Relaxed structures from a DFT study of these cases:
- an O vacancy near the interface of amorphous SiO2 on amorphous InGaZnO4 (model 2)
- an O vacancy with added 2 F near the interface of amorphous SiO2 on amorphous InGaZnO4 (model 2)

They can include metastable forms and reference structures, such as a clean host or a free molecule. Learned potentials proposed many of the starting structures, and made any amorphous part.

A periodic cell (F2Ga20In20O149Si35Zn20), relaxed in r2SCAN:
246
Lattice="11 0 0 0 11 0 0 0 26.7144" pbc="T T T"
O 6.967 1.461 0.084
In 8.417 5.796 0.138
In 10.993 9.009 0.069
O 3.52 9.069 0.102
Zn 9.002 1.147 0.227
O 7.235 3.954 0.544
Zn 10.713 3.504 0.632
O 6.733 6.931 0.775
Zn 5.883 0.198 0.946
O 6.782 9.502 0.896
O 9.734 10.529 0.98
Ga 2.543 10.515 1.099
Zn 2.683 7.57 1.226
O 9.718 7.785 1.294
Zn 2.34 2.538 1.745
O 3.963 6.244 1.688
O 4.229 0.041 1.784
O 9.514 2.388 1.783
O 1.454 9.16 1.807
O 1.006 4.061 2.031
O 9.083 5.31 2.122
O 1.615 0.831 2.161
In 8.472 9.225 2.261
Zn 10.551 0.718 2.444
Zn 10.701 6.556 2.379
In 7.881 3.429 2.589
In 5.72 6.66 2.605
O 1.486 6.828 2.945
O 3.534 3.325 2.961
In 2.834 5.24 3.183
O 6.593 1.985 3.354
O 7.472 7.635 3.467
Ga 4.566 10.259 3.455
O 8.936 10.81 3.535
O 6.745 5.059 3.648
Ga 1.635 8.582 3.637
O 3.539 8.748 3.701
In 0.053 3.607 3.817
O 6.365 10.178 3.759
Ga 8.485 5.971 3.857
Zn 4.811 2.388 4.019
O 0.153 1.63 4.247
Zn 1.909 0.818 4.266
Ga 7.356 0.66 4.429
O 9.134 4.057 4.417
O 4.431 6.249 4.417
O 10.065 6.725 4.438
O 3.854 0.619 4.484
O 0.913 10.003 4.614
O 1.538 4.637 5.083
Zn 6.882 8.677 5.12
Zn 10.078 0.086 5.15
Ga 5.722 5.133 5.334
Ga 3.716 7.709 5.456
O 1.793 7.772 5.545
O 8.624 1.336 5.65
O 4.56 3.634 5.595
O 5.026 9.006 5.964
Ga 2.759 3.608 6.132
In 0.247 6.327 6.129
O 6.647 6.723 6.122
O 8.309 9.565 6.098
O 6.169 0.958 6.229
O 2.354 1.791 6.276
In 9.026 3.236 6.422
O 7.032 4.216 6.411
In 4.295 0.071 6.507
Ga 1.085 9.473 6.46
O 10.979 10.963 6.928
O 3.975 6.663 7.03
O 9.548 5.299 7.128
Zn 7.85 0.379 7.289
Zn 6.139 2.678 7.266
Ga 7.731 5.786 7.322
O 2.685 9.881 7.258
Ga 0.884 1.475 7.413
O 10.883 3.012 7.419
O 10.866 8.312 7.442
Zn 5.567 7.739 7.486
Ga 9.046 8.832 7.578
O 2.798 4.104 7.894
O 8.031 2.263 8.133
O 1.065 6.089 8.184
Ga 2.967 5.941 8.359
O 8.201 7.393 8.353
O 4.412 0.621 8.581
Zn 10.996 4.498 8.675
O 8.365 10.118 8.783
Zn 3.329 2.497 8.868
O 5.391 3.06 9
O 5.417 8.745 9.036
O 1.656 1.426 9.088
O 7.183 5.238 9.065
Ga 0.658 7.81 9.226
In 3.538 9.711 9.164
O 2.568 7.748 9.55
Ga 8.588 2.696 9.812
O 4.154 5.746 9.81
Ga 8.71 6.165 9.81
Ga 5.644 4.641 9.913
O 0.486 9.564 10.039
Zn 9.822 10.57 10.017
O 9.948 1.503 10.165
O 9.485 4.377 10.154
O 10.329 7.053 10.235
In 7.025 8.942 10.295
In 5.266 1.34 10.423
Ga 0.679 1.993 10.514
O 1.034 3.81 10.834
O 3.677 2.637 10.853
O 3.485 10.593 11.048
O 7.343 2.151 11.1
Ga 3.688 7.081 11.125
O 7.885 7.12 11.171
O 6.089 10.622 11.304
O 8.725 9.735 11.521
Ga 2.729 3.912 11.668
O 5.909 4.738 11.739
In 1.564 10.12 11.732
O 5.305 7.868 11.83
Zn 10.58 4.673 11.922
O 0.894 1.102 12.094
O 2.968 5.69 12.233
In 9.667 7.944 12.235
O 2.711 8.27 12.288
In 7.63 0.397 12.431
Zn 6.909 3.386 12.674
In 4.399 9.641 12.737
In 6.695 6.413 12.753
O 10.788 6.3 12.858
Zn 1.457 7.076 13.196
O 0.308 9.06 13.302
O 2.571 3.434 13.445
O 6.176 1.826 13.476
O 8.065 4.724 13.549
O 10.326 3.452 13.613
O 8.192 7.567 13.822
O 2.43 10.518 13.784
O 8.957 0.705 13.87
In 0.944 2.094 13.89
O 5.583 10.466 14.184
In 3.441 5.115 14.261
O 5.263 6.252 14.344
Si 1.134 9.875 14.477
Si 9.157 4.071 14.587
Si 5.604 0.981 14.747
O 0.155 0.08 14.992
O 2.175 6.539 15.143
O 4.16 1.556 15.231
Si 9.517 10.975 15.162
O 8.278 2.998 15.434
Si 8.195 8.085 15.354
O 9.001 9.471 15.357
O 4.058 8.265 15.575
O 1.625 2.414 15.748
Si 5.316 7.242 15.661
O 9.838 4.97 15.781
O 6.626 8.135 15.771
O 1.452 8.955 15.757
O 6.588 1.11 16.04
Si 3.156 2.427 16.125
O 3.795 4.023 16.139
Si 2.558 7.832 16.068
O 9.179 0.777 16.516
Si 7.96 1.833 16.503
O 8.877 7.204 16.509
O 5.106 6.169 16.852
Si 9.308 5.771 17.092
Si 4.582 4.761 17.413
O 3.226 2.053 17.687
O 2.646 7.728 17.682
O 8.063 5.009 17.795
O 5.774 3.812 17.859
O 7.893 2.395 18.016
O 10.386 6.049 18.29
O 0.83 0.905 18.363
F 5.106 8.209 18.445
Si 7.262 3.793 18.503
O 3.605 5.032 18.648
Si 2.069 1.898 18.793
Si 3.595 8.221 18.909
O 9.922 9.925 19.236
O 1.427 3.301 19.271
O 3.36 9.721 19.392
Si 10.981 0.135 19.517
Si 10.213 6.203 19.904
O 2.903 1.252 20.025
O 7.175 3.828 20.111
O 3.383 7.181 20.121
Si 3.736 5.602 20.173
F 8.715 5.878 20.25
O 10.132 1.24 20.376
O 10.374 7.704 20.488
O 1.126 10.435 20.452
Si 2.706 10.717 20.483
Si 9.57 9.102 20.629
Si 1.314 4.018 20.718
O 0.152 5.139 20.654
O 5.227 5.435 20.723
O 7.974 8.997 20.993
O 2.69 4.79 21.079
Si 6.368 4.485 21.363
O 7.893 0.533 21.797
Si 9.514 0.679 21.778
O 1.097 2.867 21.829
O 10.04 10.11 21.854
O 3.312 10.56 21.942
O 5.66 3.29 22.194
O 5.787 9.878 22.23
Si 7.39 10.005 22.168
O 7.241 5.374 22.361
O 10.055 1.632 22.957
Si 4.536 10.594 22.975
Si 0.509 2.31 23.217
O 5.016 1.068 23.414
O 9.58 4.959 23.446
O 8.753 7.363 23.37
Si 5.27 2.643 23.604
Si 8.205 5.836 23.569
O 7.96 9.764 23.673
O 1.387 1.226 24.057
O 3.877 3.277 24.191
O 0.519 3.526 24.26
O 0.9 6.046 24.292
O 3.982 9.86 24.293
Si 8.893 8.631 24.377
Si 10.762 4.912 24.526
O 6.435 2.925 24.714
O 3.205 7.344 24.788
O 10.357 9.061 24.826
O 7.54 5.645 24.997
Si 4.015 8.643 25.343
Si 2.042 6.382 25.39
O 5.585 8.269 25.458
Si 1.191 1.266 25.68
Si 3.434 3.511 25.725
O 8.159 8.222 25.791
O 2.739 4.959 25.895
O 10.234 4.914 26.079
O 10.766 1.834 26.196
O 2.358 2.361 26.296
Si 6.363 2.945 26.344
O 1.517 10.802 26.27
O 1.312 7.146 26.611
Si 6.74 8.257 26.554
O 4.753 3.192 26.657

A periodic cell (F2Ga20In20O149Si35Zn20), relaxed in r2SCAN:
246
Lattice="11 0 0 0 11 0 0 0 26.7144" pbc="T T T"
In 8.402 5.8 0.105
O 3.512 9.049 0.149
In 10.984 9.037 0.064
Zn 9.026 1.167 0.238
O 6.983 1.466 0.152
Zn 10.724 3.525 0.621
O 7.249 3.968 0.55
O 6.716 6.925 0.755
O 6.782 9.499 0.905
Zn 5.896 0.197 0.996
O 9.738 10.548 0.991
Ga 2.541 10.516 1.114
Zn 2.651 7.557 1.236
O 9.716 7.807 1.286
Zn 2.354 2.546 1.733
O 3.953 6.241 1.688
O 4.226 0.046 1.798
O 9.537 2.411 1.791
O 1.432 9.173 1.815
O 1.02 4.07 2.02
O 9.082 5.33 2.105
O 1.622 0.846 2.164
In 8.475 9.234 2.265
Zn 10.694 6.572 2.366
Zn 10.561 0.726 2.452
In 7.892 3.438 2.594
In 5.713 6.662 2.595
O 1.481 6.832 2.939
O 3.538 3.327 2.963
In 2.832 5.241 3.188
O 6.598 1.995 3.358
O 7.464 7.642 3.458
Ga 4.561 10.258 3.467
O 8.934 10.818 3.54
O 6.747 5.067 3.641
Ga 1.626 8.587 3.641
O 3.531 8.751 3.705
In 0.054 3.609 3.797
Ga 8.485 5.986 3.844
O 6.363 10.188 3.756
Zn 4.813 2.39 4.022
Zn 1.913 0.829 4.272
O 0.155 1.637 4.252
Ga 7.356 0.667 4.434
O 9.14 4.069 4.408
O 4.43 6.253 4.416
O 10.06 6.743 4.432
O 3.856 0.623 4.493
O 0.914 10.012 4.62
O 1.537 4.639 5.076
Zn 6.882 8.681 5.116
Zn 10.08 0.09 5.154
Ga 5.724 5.137 5.328
Ga 3.714 7.712 5.456
O 1.789 7.775 5.543
O 4.561 3.64 5.595
O 8.627 1.343 5.651
O 5.026 9.01 5.961
Ga 2.759 3.614 6.132
In 0.243 6.331 6.122
O 6.645 6.727 6.116
O 8.307 9.571 6.099
O 6.171 0.96 6.229
O 2.356 1.795 6.28
In 9.031 3.242 6.417
O 7.037 4.219 6.401
In 4.297 0.071 6.514
Ga 1.086 9.477 6.465
O 10.979 10.966 6.932
O 3.973 6.67 7.033
O 9.55 5.302 7.121
Zn 7.854 0.386 7.291
Zn 6.144 2.684 7.259
Ga 7.733 5.79 7.312
O 2.687 9.877 7.264
Ga 0.885 1.479 7.415
O 10.886 3.016 7.417
O 10.866 8.316 7.442
Zn 5.569 7.741 7.485
Ga 9.047 8.837 7.577
O 2.798 4.109 7.893
O 8.033 2.268 8.132
O 1.063 6.092 8.179
O 8.205 7.394 8.345
Ga 2.964 5.946 8.362
O 4.418 0.611 8.587
Zn 10.996 4.501 8.67
O 8.365 10.121 8.785
Zn 3.332 2.5 8.865
O 5.389 3.059 8.991
O 5.419 8.732 9.045
O 1.663 1.425 9.087
O 7.18 5.241 9.054
Ga 0.655 7.809 9.224
In 3.542 9.703 9.172
O 2.565 7.744 9.557
Ga 8.591 2.691 9.814
O 4.145 5.741 9.818
Ga 8.707 6.164 9.803
Ga 5.642 4.642 9.902
O 0.478 9.558 10.044
Zn 9.819 10.574 10.027
O 9.484 4.376 10.147
O 9.957 1.505 10.16
O 10.329 7.045 10.232
In 7.03 8.949 10.295
In 5.273 1.338 10.421
Ga 0.688 1.989 10.516
O 3.682 2.629 10.848
O 1.043 3.806 10.835
O 7.343 2.139 11.1
Ga 3.687 7.072 11.139
O 3.488 10.574 11.061
O 7.882 7.124 11.16
O 6.086 10.618 11.308
O 8.723 9.737 11.528
Ga 2.739 3.906 11.668
O 5.91 4.733 11.726
In 1.564 10.107 11.734
Zn 10.583 4.673 11.909
O 5.298 7.859 11.856
O 0.902 1.092 12.092
In 9.675 7.941 12.224
O 2.977 5.676 12.253
O 2.704 8.256 12.299
In 7.613 0.384 12.455
Zn 6.911 3.381 12.66
In 6.7 6.404 12.742
In 4.395 9.631 12.765
O 10.792 6.296 12.854
Zn 1.469 7.043 13.205
O 0.302 9.058 13.3
O 2.595 3.404 13.441
O 6.162 1.844 13.492
O 8.088 4.725 13.499
O 10.346 3.453 13.603
O 8.984 0.747 13.847
O 8.198 7.568 13.804
O 2.434 10.505 13.79
In 0.955 2.086 13.886
O 5.631 10.472 14.176
In 3.457 5.07 14.279
O 5.298 6.18 14.359
Si 1.136 9.858 14.478
Si 9.167 4.083 14.554
Si 5.612 0.983 14.761
O 0.16 0.064 15
Si 9.518 0.001 15.144
O 2.195 6.499 15.16
O 4.15 1.492 15.258
Si 8.196 8.102 15.329
O 8.947 9.517 15.319
O 8.274 3.028 15.411
O 4.074 8.239 15.487
Si 5.323 7.21 15.645
O 1.629 2.414 15.747
O 9.832 4.997 15.739
O 1.464 8.921 15.744
O 6.634 8.096 15.763
Si 2.592 7.816 16.049
O 6.595 1.148 16.055
Si 3.153 2.374 16.154
O 3.843 3.951 16.158
O 9.187 0.809 16.498
Si 7.975 1.873 16.493
O 8.93 7.257 16.479
O 5.066 6.172 16.864
Si 9.353 5.821 17.051
Si 4.596 4.739 17.418
O 3.171 1.953 17.706
O 2.743 7.753 17.656
O 8.122 5.106 17.828
O 5.832 3.872 17.913
O 7.949 2.464 17.998
O 10.489 6.075 18.176
F 5.175 8.395 18.291
O 0.777 0.756 18.375
Si 7.341 3.865 18.507
O 3.57 4.957 18.621
Si 1.989 1.794 18.794
Si 3.711 8.241 18.871
O 1.355 3.214 19.236
O 9.866 9.738 19.236
O 3.39 9.684 19.471
Si 10.933 10.954 19.522
Si 10.768 6.417 19.73
F 1.121 7.223 19.768
O 2.791 1.178 20.06
O 7.343 3.945 20.117
Si 3.732 5.546 20.133
O 3.696 7.154 20.05
O 10.089 1.073 20.364
O 9.696 7.403 20.439
O 10.978 5.036 20.55
O 1.077 10.27 20.462
Si 2.641 10.64 20.529
Si 9.306 8.969 20.597
Si 1.218 3.985 20.656
O 5.168 5.213 20.736
O 2.549 4.862 20.983
O 7.72 9.045 20.97
Si 6.445 4.476 21.367
O 7.851 0.536 21.837
Si 9.478 0.553 21.78
O 1.046 2.86 21.801
O 9.891 9.938 21.82
O 3.185 10.558 22.022
O 5.872 3.246 22.246
Si 7.261 10.041 22.2
O 7.281 5.504 22.267
O 5.664 9.94 22.283
O 10.091 1.487 22.94
Si 4.42 10.643 23.038
Si 0.494 2.268 23.191
O 4.91 1.123 23.442
O 9.577 5.001 23.411
O 8.782 7.421 23.366
Si 8.219 5.899 23.529
Si 5.322 2.662 23.631
O 7.855 9.768 23.693
O 1.422 1.242 24.05
O 3.961 3.393 24.19
O 0.448 3.494 24.222
O 0.911 6.018 24.281
Si 8.861 8.685 24.379
O 3.918 9.917 24.378
Si 10.747 4.905 24.497
O 6.479 2.873 24.759
O 3.191 7.366 24.796
O 10.307 9.173 24.833
O 7.533 5.667 24.943
Si 2.033 6.389 25.388
Si 3.993 8.659 25.377
O 5.57 8.301 25.46
Si 1.221 1.282 25.674
Si 3.467 3.548 25.723
O 8.148 8.221 25.788
O 2.74 4.978 25.91
O 10.217 4.913 26.052
O 10.798 1.844 26.204
O 2.393 2.381 26.268
O 1.541 10.818 26.271
Si 6.377 2.935 26.381
O 1.285 7.159 26.597
Si 6.729 8.264 26.552
O 4.769 3.208 26.672

A periodic cell (F2Ga20In20O149Si35Zn20), relaxed in r2SCAN:
246
Lattice="11 0 0 0 11 0 0 0 26.7144" pbc="T T T"
O 6.967 1.461 0.084
In 8.417 5.796 0.138
In 10.994 9.009 0.069
O 3.52 9.068 0.102
Zn 9.003 1.147 0.227
O 7.235 3.954 0.545
Zn 10.713 3.503 0.632
O 6.733 6.93 0.775
Zn 5.883 0.198 0.946
O 6.782 9.502 0.896
O 9.734 10.528 0.98
Ga 2.543 10.514 1.099
Zn 2.683 7.569 1.226
O 9.719 7.785 1.294
Zn 2.34 2.538 1.745
O 3.963 6.243 1.688
O 4.229 0.04 1.784
O 9.514 2.387 1.783
O 1.454 9.16 1.807
O 1.006 4.061 2.031
O 9.083 5.31 2.122
O 1.616 0.831 2.161
In 8.473 9.224 2.261
Zn 10.551 0.718 2.445
Zn 10.701 6.556 2.379
In 7.882 3.428 2.589
In 5.72 6.66 2.605
O 1.486 6.827 2.945
O 3.534 3.325 2.961
In 2.835 5.24 3.183
O 6.593 1.985 3.354
O 7.472 7.634 3.467
Ga 4.566 10.258 3.455
O 8.936 10.81 3.535
O 6.746 5.059 3.648
Ga 1.635 8.582 3.637
O 3.539 8.748 3.701
In 0.053 3.607 3.817
O 6.365 10.178 3.759
Ga 8.485 5.971 3.857
Zn 4.811 2.388 4.019
O 0.153 1.63 4.247
Zn 1.909 0.818 4.266
Ga 7.357 0.66 4.429
O 9.134 4.056 4.417
O 4.431 6.248 4.417
O 10.065 6.725 4.438
O 3.854 0.618 4.484
O 0.913 10.003 4.614
O 1.538 4.637 5.083
Zn 6.882 8.677 5.12
Zn 10.079 0.085 5.151
Ga 5.722 5.132 5.335
Ga 3.717 7.709 5.456
O 1.793 7.772 5.545
O 8.624 1.336 5.65
O 4.56 3.633 5.595
O 5.026 9.006 5.964
Ga 2.759 3.608 6.132
In 0.247 6.327 6.129
O 6.647 6.723 6.122
O 8.309 9.564 6.098
O 6.169 0.958 6.229
O 2.354 1.79 6.276
In 9.026 3.236 6.423
O 7.033 4.216 6.411
In 4.295 0.07 6.507
Ga 1.085 9.472 6.46
O 10.979 10.962 6.928
O 3.975 6.663 7.03
O 9.548 5.299 7.128
Zn 7.85 0.379 7.289
Zn 6.139 2.678 7.266
Ga 7.731 5.786 7.322
O 2.685 9.88 7.258
Ga 0.884 1.475 7.413
O 10.883 3.012 7.419
O 10.867 8.311 7.442
Zn 5.567 7.739 7.487
Ga 9.046 8.832 7.578
O 2.798 4.104 7.894
O 8.031 2.263 8.133
O 1.065 6.089 8.184
Ga 2.967 5.94 8.359
O 8.201 7.393 8.353
O 4.412 0.621 8.581
Zn 10.996 4.497 8.675
O 8.365 10.118 8.783
Zn 3.329 2.497 8.868
O 5.391 3.059 9
O 5.417 8.745 9.037
O 1.656 1.425 9.089
O 7.183 5.237 9.065
Ga 0.658 7.81 9.226
In 3.538 9.71 9.164
O 2.568 7.748 9.55
Ga 8.588 2.696 9.812
O 4.154 5.746 9.811
Ga 8.71 6.164 9.81
Ga 5.644 4.641 9.913
O 0.486 9.564 10.039
Zn 9.822 10.57 10.017
O 9.948 1.503 10.165
O 9.485 4.377 10.154
O 10.329 7.053 10.235
In 7.025 8.942 10.295
In 5.266 1.34 10.423
Ga 0.679 1.993 10.514
O 1.034 3.81 10.834
O 3.677 2.637 10.853
O 3.485 10.592 11.048
O 7.343 2.151 11.1
Ga 3.688 7.08 11.126
O 7.885 7.12 11.171
O 6.089 10.622 11.304
O 8.725 9.735 11.521
Ga 2.728 3.912 11.668
O 5.909 4.738 11.74
In 1.564 10.12 11.732
O 5.305 7.868 11.831
Zn 10.579 4.673 11.922
O 0.894 1.102 12.094
O 2.968 5.69 12.233
In 9.667 7.944 12.235
O 2.711 8.27 12.288
In 7.63 0.397 12.431
Zn 6.909 3.385 12.674
In 4.399 9.641 12.737
In 6.695 6.412 12.753
O 10.788 6.3 12.858
Zn 1.457 7.076 13.196
O 0.308 9.059 13.302
O 2.57 3.434 13.445
O 6.175 1.825 13.476
O 8.065 4.724 13.549
O 10.326 3.452 13.613
O 8.192 7.567 13.821
O 2.43 10.518 13.784
O 8.957 0.705 13.87
In 0.943 2.094 13.89
O 5.582 10.466 14.184
In 3.441 5.115 14.261
O 5.263 6.251 14.344
Si 1.134 9.875 14.477
Si 9.157 4.071 14.587
Si 5.603 0.981 14.747
O 0.155 0.08 14.992
O 2.175 6.539 15.143
O 4.16 1.556 15.232
Si 9.517 10.975 15.162
O 8.278 2.998 15.434
Si 8.195 8.085 15.354
O 9.001 9.471 15.357
O 4.058 8.265 15.574
O 1.625 2.414 15.748
Si 5.316 7.242 15.661
O 9.838 4.97 15.781
O 6.626 8.134 15.771
O 1.452 8.955 15.757
O 6.588 1.11 16.04
Si 3.156 2.427 16.125
O 3.794 4.023 16.14
Si 2.558 7.832 16.067
O 9.179 0.777 16.517
Si 7.96 1.833 16.503
O 8.877 7.204 16.509
O 5.105 6.169 16.852
Si 9.308 5.771 17.091
Si 4.582 4.761 17.413
O 3.226 2.054 17.687
O 2.646 7.729 17.681
O 8.063 5.008 17.795
O 5.773 3.813 17.859
O 7.892 2.394 18.016
O 10.386 6.05 18.29
O 0.83 0.905 18.364
F 5.106 8.211 18.443
Si 7.262 3.793 18.503
O 3.605 5.032 18.649
Si 2.069 1.899 18.794
Si 3.595 8.222 18.908
O 9.922 9.925 19.237
O 1.426 3.301 19.271
O 3.36 9.722 19.391
Si 10.982 0.135 19.518
Si 10.212 6.203 19.904
O 2.903 1.252 20.025
O 7.174 3.829 20.111
O 3.384 7.182 20.121
Si 3.735 5.602 20.173
F 8.713 5.881 20.248
O 10.132 1.24 20.377
O 10.375 7.704 20.488
O 1.127 10.435 20.452
Si 2.706 10.718 20.483
Si 9.571 9.101 20.63
Si 1.312 4.018 20.718
O 0.148 5.138 20.655
O 5.225 5.434 20.724
O 7.975 8.997 20.993
O 2.688 4.792 21.078
Si 6.367 4.484 21.363
O 7.893 0.533 21.797
Si 9.514 0.679 21.778
O 1.097 2.867 21.829
O 10.04 10.11 21.855
O 3.313 10.56 21.942
O 5.661 3.289 22.194
O 5.787 9.877 22.23
Si 7.39 10.005 22.168
O 7.241 5.373 22.362
O 10.055 1.632 22.957
Si 4.536 10.594 22.976
Si 0.509 2.31 23.217
O 5.016 1.067 23.415
O 9.58 4.959 23.447
O 8.753 7.363 23.37
Si 5.27 2.642 23.604
Si 8.205 5.836 23.569
O 7.961 9.764 23.673
O 1.387 1.226 24.057
O 3.877 3.277 24.191
O 0.518 3.526 24.261
O 0.9 6.045 24.292
O 3.981 9.86 24.292
Si 8.894 8.63 24.377
Si 10.762 4.912 24.526
O 6.435 2.925 24.714
O 3.206 7.343 24.788
O 10.358 9.06 24.826
O 7.54 5.645 24.997
Si 4.015 8.643 25.343
Si 2.042 6.381 25.39
O 5.586 8.269 25.458
Si 1.192 1.266 25.68
Si 3.434 3.511 25.725
O 8.159 8.222 25.791
O 2.739 4.958 25.895
O 10.234 4.914 26.079
O 10.766 1.833 26.196
O 2.359 2.36 26.296
Si 6.363 2.945 26.344
O 1.518 10.802 26.27
O 1.312 7.146 26.611
Si 6.741 8.257 26.554
O 4.753 3.192 26.657

A periodic cell (F2Ga20In20O149Si35Zn20), relaxed in r2SCAN:
246
Lattice="11 0 0 0 11 0 0 0 26.7144" pbc="T T T"
O 6.997 1.462 0.148
In 8.416 5.794 0.1
O 3.526 9.043 0.143
In 10.997 9.032 0.058
Zn 9.04 1.162 0.233
O 7.263 3.963 0.546
Zn 10.739 3.519 0.616
O 6.73 6.919 0.75
O 6.795 9.493 0.9
Zn 5.909 0.191 0.99
O 9.751 10.542 0.986
Ga 2.554 10.51 1.109
Zn 2.665 7.551 1.231
O 9.729 7.801 1.28
Zn 2.368 2.539 1.728
O 3.966 6.236 1.683
O 4.239 0.041 1.793
O 9.551 2.405 1.787
O 1.445 9.167 1.81
O 1.034 4.064 2.015
O 9.096 5.324 2.1
O 1.635 0.84 2.16
In 8.488 9.229 2.259
Zn 10.574 0.72 2.447
Zn 10.708 6.566 2.36
In 7.906 3.432 2.589
In 5.727 6.656 2.59
O 1.494 6.827 2.935
O 3.551 3.321 2.959
In 2.845 5.235 3.182
O 6.612 1.99 3.355
O 7.478 7.637 3.453
Ga 4.574 10.253 3.462
O 8.948 10.812 3.535
O 6.761 5.062 3.636
Ga 1.639 8.582 3.636
O 3.544 8.745 3.7
In 0.068 3.603 3.793
Ga 8.499 5.98 3.839
O 6.377 10.182 3.75
Zn 4.827 2.384 4.017
O 0.169 1.631 4.248
Zn 1.927 0.823 4.268
Ga 7.369 0.661 4.429
O 9.154 4.063 4.404
O 4.444 6.247 4.411
O 10.073 6.737 4.428
O 3.87 0.617 4.488
O 0.927 10.006 4.615
Zn 10.094 0.084 5.149
O 1.551 4.633 5.071
Zn 6.895 8.675 5.111
Ga 5.738 5.131 5.322
Ga 3.727 7.706 5.451
O 1.802 7.769 5.538
O 8.641 1.336 5.647
O 4.575 3.634 5.591
O 5.04 9.004 5.956
Ga 2.772 3.608 6.127
In 0.257 6.325 6.117
O 6.659 6.721 6.112
O 8.32 9.565 6.095
O 6.184 0.954 6.224
O 2.37 1.789 6.275
In 9.045 3.236 6.412
O 7.051 4.213 6.396
In 4.311 0.065 6.509
Ga 1.099 9.471 6.46
O 10.993 10.96 6.928
O 3.985 6.665 7.028
O 9.564 5.296 7.116
Zn 7.867 0.379 7.287
Zn 6.157 2.679 7.253
Ga 7.746 5.784 7.308
O 2.7 9.871 7.259
Ga 0.898 1.473 7.41
O 10.899 3.01 7.412
O 10.88 8.31 7.437
Zn 5.583 7.735 7.479
Ga 9.06 8.831 7.572
O 2.811 4.103 7.888
O 8.047 2.262 8.128
O 1.077 6.086 8.175
O 8.218 7.388 8.341
Ga 2.978 5.94 8.357
O 4.431 0.605 8.582
Zn 0.01 4.495 8.665
O 8.379 10.114 8.781
Zn 3.345 2.494 8.86
O 5.403 3.054 8.985
O 7.194 5.235 9.049
O 5.433 8.727 9.039
O 1.677 1.42 9.082
Ga 0.669 7.803 9.219
In 3.556 9.697 9.167
O 2.579 7.738 9.552
Ga 8.604 2.685 9.809
O 4.159 5.735 9.812
Ga 8.72 6.157 9.798
Ga 5.655 4.636 9.897
O 0.491 9.552 10.04
Zn 9.832 10.568 10.023
O 9.498 4.37 10.143
O 9.97 1.499 10.156
O 10.343 7.038 10.227
In 7.043 8.942 10.29
In 5.288 1.333 10.415
Ga 0.702 1.983 10.511
O 3.696 2.624 10.843
O 1.057 3.8 10.831
O 7.357 2.133 11.095
Ga 3.7 7.066 11.134
O 3.501 10.568 11.055
O 7.896 7.117 11.155
O 6.099 10.612 11.302
O 8.736 9.73 11.524
Ga 2.753 3.9 11.663
O 5.925 4.727 11.721
In 1.578 10.1 11.729
O 5.313 7.854 11.849
Zn 10.597 4.667 11.904
O 0.916 1.086 12.088
O 2.991 5.67 12.248
In 9.688 7.934 12.219
O 2.718 8.25 12.294
In 7.625 0.378 12.451
Zn 6.926 3.376 12.655
In 6.713 6.398 12.737
O 10.807 6.29 12.849
In 4.409 9.626 12.758
Zn 1.482 7.04 13.203
O 0.317 9.051 13.297
O 2.608 3.399 13.437
O 6.175 1.841 13.488
O 8.101 4.719 13.496
O 10.359 3.447 13.598
O 8.995 0.738 13.844
O 8.211 7.561 13.799
O 2.448 10.499 13.786
In 0.969 2.081 13.882
O 5.646 10.468 14.168
In 3.47 5.066 14.274
O 5.31 6.177 14.353
Si 1.15 9.853 14.473
Si 9.181 4.076 14.55
Si 5.626 0.978 14.755
O 0.174 0.06 14.994
Si 9.532 10.993 15.14
O 2.209 6.496 15.156
O 4.163 1.485 15.254
Si 8.21 8.095 15.324
O 8.966 9.507 15.316
O 8.29 3.022 15.409
O 4.087 8.236 15.483
Si 5.336 7.207 15.64
O 1.643 2.41 15.743
O 9.848 4.991 15.734
O 1.478 8.917 15.741
O 6.646 8.096 15.755
O 6.609 1.141 16.049
Si 2.605 7.812 16.046
Si 3.168 2.369 16.149
O 3.86 3.946 16.152
O 9.2 0.8 16.494
Si 7.989 1.865 16.489
O 8.935 7.247 16.476
O 5.082 6.168 16.857
Si 9.37 5.813 17.047
Si 4.612 4.734 17.413
O 3.185 1.949 17.701
O 2.757 7.748 17.652
O 8.146 5.094 17.831
O 5.849 3.869 17.906
O 7.961 2.453 17.995
O 10.508 6.075 18.168
F 5.19 8.388 18.287
O 0.791 0.751 18.369
Si 7.357 3.855 18.505
O 3.586 4.952 18.615
Si 2.003 1.789 18.789
Si 3.726 8.236 18.867
O 1.368 3.209 19.231
O 9.879 9.734 19.23
O 3.407 9.68 19.466
Si 10.948 10.949 19.515
Si 10.783 6.414 19.724
F 1.137 7.22 19.766
O 3.711 7.149 20.046
O 2.804 1.173 20.055
O 7.355 3.934 20.115
Si 3.746 5.541 20.128
O 10.106 1.068 20.36
O 9.71 7.399 20.432
O 10.992 5.032 20.543
O 1.092 10.263 20.454
Si 2.655 10.635 20.524
Si 1.232 3.981 20.65
Si 9.32 8.965 20.592
O 5.183 5.207 20.732
O 2.563 4.857 20.977
O 7.734 9.041 20.964
Si 6.458 4.469 21.364
O 7.867 0.532 21.831
Si 9.493 0.548 21.775
O 1.06 2.856 21.796
O 9.906 9.933 21.814
O 3.198 10.553 22.017
O 5.883 3.24 22.242
Si 7.275 10.037 22.194
O 7.295 5.496 22.263
O 5.678 9.938 22.277
O 10.105 1.482 22.935
Si 4.434 10.638 23.033
Si 0.508 2.264 23.186
O 4.921 1.118 23.441
O 9.592 4.996 23.406
O 8.794 7.416 23.359
Si 8.233 5.893 23.524
Si 5.334 2.657 23.627
O 7.869 9.764 23.687
O 1.436 1.236 24.046
O 3.974 3.389 24.186
O 0.461 3.489 24.218
O 0.925 6.013 24.276
Si 8.875 8.68 24.373
O 3.932 9.91 24.371
Si 10.761 4.899 24.493
O 6.491 2.868 24.755
O 3.204 7.359 24.791
O 10.321 9.167 24.827
O 7.547 5.662 24.939
Si 2.046 6.383 25.384
Si 4.007 8.653 25.372
O 5.583 8.294 25.455
Si 1.235 1.276 25.669
Si 3.48 3.543 25.72
O 8.161 8.216 25.782
O 2.753 4.972 25.907
O 10.23 4.907 26.047
O 10.811 1.839 26.2
O 2.406 2.375 26.264
O 1.554 10.812 26.266
Si 6.39 2.93 26.377
Si 6.743 8.258 26.547
O 1.298 7.153 26.592
O 4.782 3.203 26.669
